Relaxed structures: Ag2WSe4

In a sheet of Ag2WSe4, one W atom in 4 was replaced by V, Nb or Ta. All runs used one cell of 28 atoms, in which the atoms and the in-plane lattice relaxed.

A sheet of Ag2WSe4, relaxed in r2SCAN (our DFT code):
28
Lattice="12.0582 0 0 0 12.0582 0 0 0 16.0544" pbc="T T F"
Se 4.721 1.308 6.542
Se 10.75 1.308 6.542
Se 1.308 4.721 6.542
Se 7.337 4.721 6.542
Se 4.721 7.337 6.542
Se 10.75 7.337 6.542
Se 1.308 10.75 6.542
Se 7.337 10.75 6.542
W 0 0 8.027
Ag 3.015 0 8.027
W 6.029 0 8.027
Ag 9.044 0 8.027
Ag 0 3.015 8.027
Ag 6.029 3.015 8.027
W 0 6.029 8.027
Ag 3.015 6.029 8.027
W 6.029 6.029 8.027
Ag 9.044 6.029 8.027
Ag 0 9.044 8.027
Ag 6.029 9.044 8.027
Se 1.308 1.308 9.513
Se 7.337 1.308 9.513
Se 4.721 4.721 9.513
Se 10.75 4.721 9.513
Se 1.308 7.337 9.513
Se 7.337 7.337 9.513
Se 4.721 10.75 9.513
Se 10.75 10.75 9.513

A sheet of Ag2WSe4, relaxed in PBEsol (our DFT code):
28
Lattice="11.8236 0 0 0 11.8236 0 0 0 16.0544" pbc="T T F"
Se 4.605 1.307 6.538
Se 10.517 1.307 6.538
Se 1.307 4.605 6.538
Se 7.219 4.605 6.538
Se 4.605 7.219 6.538
Se 10.517 7.219 6.538
Se 1.307 10.517 6.538
Se 7.219 10.517 6.538
W 0 0 8.027
Ag 2.956 0 8.027
W 5.912 0 8.027
Ag 8.868 0 8.027
Ag 0 2.956 8.027
Ag 5.912 2.956 8.027
W 0 5.912 8.027
Ag 2.956 5.912 8.027
W 5.912 5.912 8.027
Ag 8.868 5.912 8.027
Ag 0 8.868 8.027
Ag 5.912 8.868 8.027
Se 1.307 1.307 9.517
Se 7.219 1.307 9.517
Se 4.605 4.605 9.517
Se 10.517 4.605 9.517
Se 1.307 7.219 9.517
Se 7.219 7.219 9.517
Se 4.605 10.517 9.517
Se 10.517 10.517 9.517

A sheet of Ag2WSe4, relaxed in r2SCAN+rVV10 (our DFT code):
28
Lattice="11.945 0 0 0 11.945 0 0 0 16.0544" pbc="T T F"
Se 4.668 1.304 6.535
Se 10.641 1.304 6.535
Se 1.304 4.668 6.535
Se 7.277 4.668 6.535
Se 4.668 7.277 6.535
Se 10.641 7.277 6.535
Se 1.304 10.641 6.535
Se 7.277 10.641 6.535
W 0 0 8.027
Ag 2.986 0 8.027
W 5.972 0 8.027
Ag 8.959 0 8.027
Ag 0 2.986 8.027
Ag 5.972 2.986 8.027
W 0 5.972 8.027
Ag 2.986 5.972 8.027
W 5.972 5.972 8.027
Ag 8.959 5.972 8.027
Ag 0 8.959 8.027
Ag 5.972 8.959 8.027
Se 1.304 1.304 9.52
Se 7.277 1.304 9.52
Se 4.668 4.668 9.52
Se 10.641 4.668 9.52
Se 1.304 7.277 9.52
Se 7.277 7.277 9.52
Se 4.668 10.641 9.52
Se 10.641 10.641 9.52

A sheet of Ag2WSe4, relaxed in N12-SX (VASP):
28
Lattice="12.04 0 0 0 12.04 0 0 0 16.0544" pbc="T T F"
Se 4.712 1.308 6.538
Se 10.732 1.308 6.538
Se 1.308 4.712 6.538
Se 7.328 4.712 6.538
Se 4.712 7.328 6.538
Se 10.732 7.328 6.538
Se 1.308 10.732 6.538
Se 7.328 10.732 6.538
W 0 0 8.027
Ag 3.01 0 8.027
W 6.02 0 8.027
Ag 9.03 0 8.027
Ag 0 3.01 8.027
Ag 6.02 3.01 8.027
W 0 6.02 8.027
Ag 3.01 6.02 8.027
W 6.02 6.02 8.027
Ag 9.03 6.02 8.027
Ag 0 9.03 8.027
Ag 6.02 9.03 8.027
Se 1.308 1.308 9.516
Se 7.328 1.308 9.516
Se 4.712 4.712 9.516
Se 10.732 4.712 9.516
Se 1.308 7.328 9.516
Se 7.328 7.328 9.516
Se 4.712 10.732 9.516
Se 10.732 10.732 9.516

A sheet of Ag2WSe4, relaxed in HSE06 (VASP):
28
Lattice="12.1649 0 0 0 12.1649 0 0 0 16.0544" pbc="T T F"
Se 4.782 1.3 6.552
Se 10.865 1.3 6.552
Se 1.3 4.782 6.552
Se 7.383 4.782 6.552
Se 4.782 7.383 6.552
Se 10.865 7.383 6.552
Se 1.3 10.865 6.552
Se 7.383 10.865 6.552
W 0 0 8.027
Ag 3.041 0 8.027
W 6.082 0 8.027
Ag 9.124 0 8.027
Ag 0 3.041 8.027
Ag 6.082 3.041 8.027
W 0 6.082 8.027
Ag 3.041 6.082 8.027
W 6.082 6.082 8.027
Ag 9.124 6.082 8.027
Ag 0 9.124 8.027
Ag 6.082 9.124 8.027
Se 1.3 1.3 9.502
Se 7.383 1.3 9.502
Se 4.782 4.782 9.502
Se 10.865 4.782 9.502
Se 1.3 7.383 9.502
Se 7.383 7.383 9.502
Se 4.782 10.865 9.502
Se 10.865 10.865 9.502

V substituting for W in a sheet of Ag2WSe4, 1 in 4, spin-polarized, relaxed in r2SCAN (our DFT code):
28
Lattice="12.0099 0 0 0 12.0099 0 0 0 16.0544" pbc="T T F"
Se 4.695 1.295 6.538
Se 1.295 4.695 6.538
Se 7.309 4.701 6.537
Se 4.701 7.309 6.537
Se 10.714 7.315 6.538
Se 7.315 10.714 6.538
Se 10.745 1.265 6.555
Se 1.265 10.745 6.555
V 0 0 8.027
Ag 2.986 0 8.027
W 6.005 0 8.027
Ag 9.024 0 8.027
Ag 0 2.986 8.027
Ag 6.005 2.998 8.027
W 0 6.005 8.027
Ag 2.998 6.005 8.027
W 6.005 6.005 8.027
Ag 9.012 6.005 8.027
Ag 0 9.024 8.027
Ag 6.005 9.012 8.027
Se 1.265 1.265 9.499
Se 7.315 1.295 9.516
Se 4.701 4.701 9.517
Se 10.714 4.695 9.516
Se 1.295 7.315 9.516
Se 7.309 7.309 9.517
Se 4.695 10.714 9.516
Se 10.745 10.745 9.499

V substituting for W in a sheet of Ag2WSe4, 1 in 4, spin-polarized, relaxed in PBEsol (our DFT code):
28
Lattice="11.7794 0 0 0 11.7794 0 0 0 16.0544" pbc="T T F"
Se 4.58 1.297 6.537
Se 10.522 1.257 6.548
Se 1.297 4.58 6.537
Se 7.193 4.587 6.533
Se 4.587 7.193 6.533
Se 10.482 7.2 6.537
Se 1.257 10.522 6.548
Se 7.2 10.482 6.537
V 0 0 8.027
Ag 2.93 0 8.027
W 5.89 0 8.027
Ag 8.85 0 8.027
Ag 0 2.93 8.027
Ag 5.89 2.942 8.027
W 0 5.89 8.027
Ag 2.942 5.89 8.027
W 5.89 5.89 8.027
Ag 8.837 5.89 8.027
Ag 0 8.85 8.027
Ag 5.89 8.837 8.027
Se 1.257 1.257 9.507
Se 7.2 1.297 9.517
Se 4.587 4.587 9.522
Se 10.482 4.58 9.517
Se 1.297 7.2 9.517
Se 7.193 7.193 9.522
Se 4.58 10.482 9.517
Se 10.522 10.522 9.507

V substituting for W in a sheet of Ag2WSe4, 1 in 4, spin-polarized, relaxed in r2SCAN+rVV10 (our DFT code):
28
Lattice="11.8962 0 0 0 11.8962 0 0 0 16.0544" pbc="T T F"
Se 4.642 1.291 6.531
Se 10.636 1.26 6.547
Se 1.291 4.642 6.531
Se 7.248 4.648 6.53
Se 4.648 7.248 6.53
Se 10.605 7.255 6.531
Se 1.26 10.636 6.547
Se 7.255 10.605 6.531
V 0 0 8.027
Ag 2.96 0 8.027
W 5.948 0 8.027
Ag 8.936 0 8.027
Ag 0 2.96 8.027
Ag 5.948 2.97 8.027
W 0 5.948 8.027
Ag 2.97 5.948 8.027
W 5.948 5.948 8.027
Ag 8.927 5.948 8.027
Ag 0 8.936 8.027
Ag 5.948 8.927 8.027
Se 1.26 1.26 9.507
Se 7.255 1.291 9.524
Se 4.648 4.648 9.524
Se 10.605 4.642 9.524
Se 7.248 7.248 9.524
Se 1.291 7.255 9.524
Se 4.642 10.605 9.524
Se 10.636 10.636 9.507

V substituting for W in a sheet of Ag2WSe4, 1 in 4, spin-polarized, relaxed in N12-SX (VASP):
28
Lattice="11.9732 0 0 0 11.9732 0 0 0 16.0544" pbc="T T F"
Se 4.677 1.294 6.531
Se 1.294 4.677 6.531
Se 7.29 4.683 6.531
Se 4.683 7.29 6.531
Se 10.679 7.296 6.531
Se 7.296 10.679 6.531
Se 10.721 1.252 6.553
Se 1.252 10.721 6.553
V 0 0 8.027
Ag 2.981 0 8.027
W 5.987 0 8.027
Ag 8.992 0 8.027
Ag 0 2.981 8.027
Ag 5.987 2.989 8.027
W 0 5.987 8.027
Ag 2.989 5.987 8.027
W 5.987 5.987 8.027
Ag 8.984 5.987 8.027
Ag 0 8.992 8.027
Ag 5.987 8.984 8.027
Se 1.252 1.252 9.501
Se 7.296 1.294 9.523
Se 4.683 4.683 9.524
Se 10.679 4.677 9.523
Se 1.294 7.296 9.523
Se 7.29 7.29 9.524
Se 4.677 10.679 9.523
Se 10.721 10.721 9.501

V substituting for W in a sheet of Ag2WSe4, 1 in 4, spin-polarized, relaxed in HSE06 (VASP):
28
Lattice="12.1049 0 0 0 12.1049 0 0 0 16.0544" pbc="T T F"
Se 4.749 1.286 6.547
Se 1.286 4.749 6.547
Se 7.348 4.756 6.546
Se 4.756 7.348 6.546
Se 10.819 7.355 6.547
Se 7.355 10.819 6.547
Se 10.853 1.252 6.566
Se 1.252 10.853 6.566
V 0 0 8.027
Ag 3.009 0 8.027
W 6.052 0 8.027
Ag 9.096 0 8.027
Ag 0 3.009 8.027
Ag 6.052 3.021 8.027
W 0 6.052 8.027
Ag 3.021 6.052 8.027
W 6.052 6.052 8.027
Ag 9.084 6.052 8.027
Ag 0 9.096 8.027
Ag 6.052 9.084 8.027
Se 1.252 1.252 9.488
Se 7.355 1.286 9.507
Se 10.819 4.749 9.507
Se 4.756 4.756 9.508
Se 7.348 7.348 9.508
Se 1.286 7.355 9.507
Se 4.749 10.819 9.507
Se 10.853 10.853 9.488

Nb substituting for W in a sheet of Ag2WSe4, 1 in 4, spin-polarized, relaxed in r2SCAN (our DFT code):
28
Lattice="12.0746 0 0 0 12.0746 0 0 0 16.0544" pbc="T T F"
Se 4.732 1.303 6.542
Se 10.714 1.361 6.532
Se 1.303 4.732 6.542
Se 7.345 4.73 6.544
Se 4.73 7.345 6.544
Se 10.771 7.343 6.542
Se 1.361 10.714 6.532
Se 7.343 10.771 6.542
Nb 0 0 8.027
Ag 3.027 0 8.027
W 6.037 0 8.027
Ag 9.047 0 8.027
Ag 0 3.027 8.027
Ag 6.037 3.017 8.027
W 0 6.037 8.027
Ag 3.017 6.037 8.027
W 6.037 6.037 8.027
Ag 9.058 6.037 8.027
Ag 0 9.047 8.027
Ag 6.037 9.058 8.027
Se 7.343 1.303 9.512
Se 1.361 1.361 9.522
Se 4.73 4.73 9.51
Se 10.771 4.732 9.512
Se 1.303 7.343 9.512
Se 7.345 7.345 9.51
Se 10.714 10.714 9.522
Se 4.732 10.771 9.512

Nb substituting for W in a sheet of Ag2WSe4, 1 in 4, spin-polarized, relaxed in PBEsol (our DFT code):
28
Lattice="11.8454 0 0 0 11.8454 0 0 0 16.0544" pbc="T T F"
Se 4.618 1.304 6.539
Se 10.489 1.356 6.532
Se 1.304 4.618 6.539
Se 7.229 4.616 6.54
Se 4.616 7.229 6.54
Se 10.542 7.227 6.539
Se 1.356 10.489 6.532
Se 7.227 10.542 6.539
Nb 0 0 8.027
Ag 2.973 0 8.027
W 5.923 0 8.027
Ag 8.872 0 8.027
Ag 0 2.973 8.027
Ag 5.923 2.96 8.027
W 0 5.923 8.027
Ag 2.96 5.923 8.027
W 5.923 5.923 8.027
Ag 8.885 5.923 8.027
Ag 0 8.872 8.027
Ag 5.923 8.885 8.027
Se 7.227 1.304 9.515
Se 1.356 1.356 9.523
Se 4.616 4.616 9.514
Se 10.542 4.618 9.515
Se 1.304 7.227 9.515
Se 7.229 7.229 9.514
Se 4.618 10.542 9.515
Se 10.489 10.489 9.523

Nb substituting for W in a sheet of Ag2WSe4, 1 in 4, spin-polarized, relaxed in r2SCAN+rVV10 (our DFT code):
28
Lattice="11.9604 0 0 0 11.9604 0 0 0 16.0544" pbc="T T F"
Se 4.679 1.299 6.534
Se 10.605 1.356 6.524
Se 1.299 4.679 6.534
Se 7.284 4.677 6.537
Se 4.677 7.284 6.537
Se 10.661 7.281 6.534
Se 1.356 10.605 6.524
Se 7.281 10.661 6.534
Nb 0 0 8.027
Ag 3.001 0 8.027
W 5.98 0 8.027
Ag 8.959 0 8.027
Ag 0 3.001 8.027
Ag 5.98 2.988 8.027
W 0 5.98 8.027
Ag 2.988 5.98 8.027
W 5.98 5.98 8.027
Ag 8.972 5.98 8.027
Ag 0 8.959 8.027
Ag 5.98 8.972 8.027
Se 7.281 1.299 9.52
Se 1.356 1.356 9.531
Se 4.677 4.677 9.518
Se 10.661 4.679 9.52
Se 1.299 7.281 9.52
Se 7.284 7.284 9.518
Se 10.605 10.605 9.531
Se 4.679 10.661 9.52

Nb substituting for W in a sheet of Ag2WSe4, 1 in 4, spin-polarized, relaxed in N12-SX (VASP):
28
Lattice="12.0488 0 0 0 12.0488 0 0 0 16.0544" pbc="T T F"
Se 4.72 1.302 6.535
Se 10.696 1.353 6.53
Se 1.302 4.72 6.535
Se 7.331 4.718 6.538
Se 4.718 7.331 6.538
Se 10.747 7.329 6.535
Se 1.353 10.696 6.53
Se 7.329 10.747 6.535
Nb 0 0 8.027
Ag 3.025 0 8.027
W 6.024 0 8.027
Ag 9.024 0 8.027
Ag 0 3.025 8.027
Ag 6.024 3.011 8.027
W 0 6.024 8.027
Ag 3.011 6.024 8.027
W 6.024 6.024 8.027
Ag 9.038 6.024 8.027
Ag 0 9.024 8.027
Ag 6.024 9.038 8.027
Se 7.329 1.302 9.519
Se 1.353 1.353 9.524
Se 4.718 4.718 9.516
Se 10.747 4.72 9.519
Se 1.302 7.329 9.519
Se 7.331 7.331 9.516
Se 4.72 10.747 9.519
Se 10.696 10.696 9.524

Nb substituting for W in a sheet of Ag2WSe4, 1 in 4, spin-polarized, relaxed in HSE06 (VASP):
28
Lattice="12.162 0 0 0 12.162 0 0 0 16.0544" pbc="T T F"
Se 4.783 1.292 6.549
Se 10.815 1.347 6.537
Se 1.292 4.783 6.549
Se 10.87 7.379 6.549
Se 1.347 10.815 6.537
Se 7.379 10.87 6.549
Se 7.379 4.783 6.551
Se 4.783 7.379 6.551
Nb 0 0 8.027
Ag 3.045 0 8.027
W 6.081 0 8.027
Ag 9.117 0 8.027
Ag 0 3.045 8.027
Ag 6.081 3.037 8.027
W 0 6.081 8.027
Ag 3.037 6.081 8.027
W 6.081 6.081 8.027
Ag 9.125 6.081 8.027
Ag 0 9.117 8.027
Ag 6.081 9.125 8.027
Se 1.347 1.347 9.517
Se 7.379 1.292 9.505
Se 4.783 4.783 9.503
Se 10.87 4.783 9.505
Se 1.292 7.379 9.505
Se 7.379 7.379 9.503
Se 10.815 10.815 9.517
Se 4.783 10.87 9.505

Ta substituting for W in a sheet of Ag2WSe4, 1 in 4, spin-polarized, relaxed in r2SCAN (our DFT code):
28
Lattice="12.0839 0 0 0 12.0839 0 0 0 16.0544" pbc="T T F"
Se 4.738 1.304 6.541
Se 10.729 1.355 6.535
Se 1.304 4.738 6.541
Se 7.349 4.735 6.544
Se 4.735 7.349 6.544
Se 10.78 7.346 6.541
Se 1.355 10.729 6.535
Se 7.346 10.78 6.541
Ta 0 0 8.027
Ag 3.039 0 8.027
W 6.042 0 8.027
Ag 9.045 0 8.027
Ag 0 3.039 8.027
Ag 6.042 3.019 8.027
W 0 6.042 8.027
Ag 3.019 6.042 8.027
W 6.042 6.042 8.027
Ag 9.065 6.042 8.027
Ag 0 9.045 8.027
Ag 6.042 9.065 8.027
Se 7.346 1.304 9.513
Se 1.355 1.355 9.52
Se 4.735 4.735 9.51
Se 10.78 4.738 9.513
Se 1.304 7.346 9.513
Se 7.349 7.349 9.51
Se 10.729 10.729 9.52
Se 4.738 10.78 9.513

Ta substituting for W in a sheet of Ag2WSe4, 1 in 4, spin-polarized, relaxed in PBEsol (our DFT code):
28
Lattice="11.8543 0 0 0 11.8543 0 0 0 16.0544" pbc="T T F"
Se 4.624 1.305 6.539
Se 10.502 1.352 6.532
Se 1.305 4.624 6.539
Se 7.234 4.62 6.541
Se 4.62 7.234 6.541
Se 10.55 7.23 6.539
Se 1.352 10.502 6.532
Se 7.23 10.55 6.539
Ta 0 0 8.027
Ag 2.983 0 8.027
W 5.927 0 8.027
Ag 8.871 0 8.027
Ag 0 2.983 8.027
Ag 5.927 2.963 8.027
W 0 5.927 8.027
Ag 2.963 5.927 8.027
W 5.927 5.927 8.027
Ag 8.891 5.927 8.027
Ag 0 8.871 8.027
Ag 5.927 8.891 8.027
Se 7.23 1.305 9.516
Se 1.352 1.352 9.523
Se 4.62 4.62 9.513
Se 10.55 4.624 9.516
Se 1.305 7.23 9.516
Se 7.234 7.234 9.513
Se 4.624 10.55 9.516
Se 10.502 10.502 9.523

Ta substituting for W in a sheet of Ag2WSe4, 1 in 4, spin-polarized, relaxed in r2SCAN+rVV10 (our DFT code):
28
Lattice="11.9658 0 0 0 11.9658 0 0 0 16.0544" pbc="T T F"
Se 4.683 1.299 6.532
Se 10.617 1.348 6.524
Se 1.299 4.683 6.532
Se 7.286 4.679 6.537
Se 4.679 7.286 6.537
Se 10.667 7.282 6.532
Se 1.348 10.617 6.524
Se 7.282 10.667 6.532
Ta 0 0 8.027
Ag 3.01 0 8.027
W 5.983 0 8.027
Ag 8.956 0 8.027
Ag 0 3.01 8.027
Ag 5.983 2.989 8.027
W 0 5.983 8.027
Ag 2.989 5.983 8.027
W 5.983 5.983 8.027
Ag 8.977 5.983 8.027
Ag 0 8.956 8.027
Ag 5.983 8.977 8.027
Se 1.348 1.348 9.531
Se 7.282 1.299 9.522
Se 4.679 4.679 9.518
Se 10.667 4.683 9.522
Se 1.299 7.282 9.522
Se 7.286 7.286 9.518
Se 10.617 10.617 9.531
Se 4.683 10.667 9.522

Ta substituting for W in a sheet of Ag2WSe4, 1 in 4, spin-polarized, relaxed in N12-SX (VASP):
28
Lattice="12.0496 0 0 0 12.0496 0 0 0 16.0544" pbc="T T F"
Se 4.723 1.302 6.533
Se 10.693 1.356 6.528
Se 1.302 4.723 6.533
Se 7.332 4.718 6.538
Se 4.718 7.332 6.538
Se 10.747 7.327 6.533
Se 1.356 10.693 6.528
Se 7.327 10.747 6.533
Ta 0 0 8.027
Ag 3.035 0 8.027
W 6.025 0 8.027
Ag 9.015 0 8.027
Ag 0 3.035 8.027
Ag 6.025 3.011 8.027
W 0 6.025 8.027
Ag 3.011 6.025 8.027
W 6.025 6.025 8.027
Ag 9.038 6.025 8.027
Ag 0 9.015 8.027
Ag 6.025 9.038 8.027
Se 7.327 1.302 9.521
Se 1.356 1.356 9.526
Se 4.718 4.718 9.516
Se 10.747 4.723 9.521
Se 1.302 7.327 9.521
Se 7.332 7.332 9.516
Se 4.723 10.747 9.521
Se 10.693 10.693 9.526

Ta substituting for W in a sheet of Ag2WSe4, 1 in 4, spin-polarized, relaxed in HSE06 (VASP):
28
Lattice="12.1744 0 0 0 12.1744 0 0 0 16.0544" pbc="T T F"
Se 4.791 1.293 6.549
Se 10.827 1.347 6.54
Se 1.293 4.791 6.549
Se 10.881 7.384 6.549
Se 1.347 10.827 6.54
Se 7.384 10.881 6.549
Se 7.386 4.788 6.553
Se 4.788 7.386 6.553
Ta 0 0 8.027
Ag 3.058 0 8.027
W 6.087 0 8.027
Ag 9.117 0 8.027
Ag 6.087 3.04 8.027
Ag 0 3.058 8.027
W 0 6.087 8.027
Ag 3.04 6.087 8.027
W 6.087 6.087 8.027
Ag 9.134 6.087 8.027
Ag 0 9.117 8.027
Ag 6.087 9.134 8.027
Se 1.347 1.347 9.515
Se 7.384 1.293 9.506
Se 4.788 4.788 9.502
Se 10.881 4.791 9.506
Se 1.293 7.384 9.506
Se 7.386 7.386 9.502
Se 10.827 10.827 9.515
Se 4.791 10.881 9.506
